Relaxed crystal structures

Zr2Ir3In2 (R3m), relaxed in r2SCAN:
{"group": "R3m", "cell": {"a": 4.562, "c": 22.049}, "sites": [["Ir", "3a", 0, 0, 0], ["Zr", "3a", 0, 0, 0.1279], ["Ir", "3a", 0, 0, 0.2515], ["In", "3a", 0, 0, 0.3802], ["Zr", "3a", 0, 0, 0.6195], ["Ir", "3a", 0, 0, 0.7465], ["In", "3a", 0, 0, 0.8711]]}

Ir2ZrIn (R-3m), relaxed in r2SCAN:
{"group": "R-3m", "cell": {"a": 4.606, "c": 22.824}, "sites": [["Zr", "6c", 0, 0, 0.3782], ["Ir", "3a", 0, 0, 0], ["Ir", "3b", 0, 0, 0.5], ["Ir", "6c", 0, 0, 0.2566], ["In", "6c", 0, 0, 0.1258]]}

LaIrIn2 (Pbcm), no spin, relaxed in r2SCAN:
{"group": "Pbcm", "cell": {"a": 4.483, "b": 10.3, "c": 8.093}, "sites": [["La", "4d", 0.2219, 0.1842, 0.25], ["Ir", "4d", 0.2239, 0.4621, 0.25], ["In", "8e", 0.2682, 0.6013, 0.5514]]}

LaIrIn2 (Pbcm), relaxed in r2SCAN:
{"group": "Pbcm", "cell": {"a": 4.483, "b": 10.3, "c": 8.093}, "sites": [["La", "4d", 0.222, 0.1842, 0.25], ["Ir", "4d", 0.2239, 0.4621, 0.25], ["In", "8e", 0.2681, 0.6013, 0.5514]]}
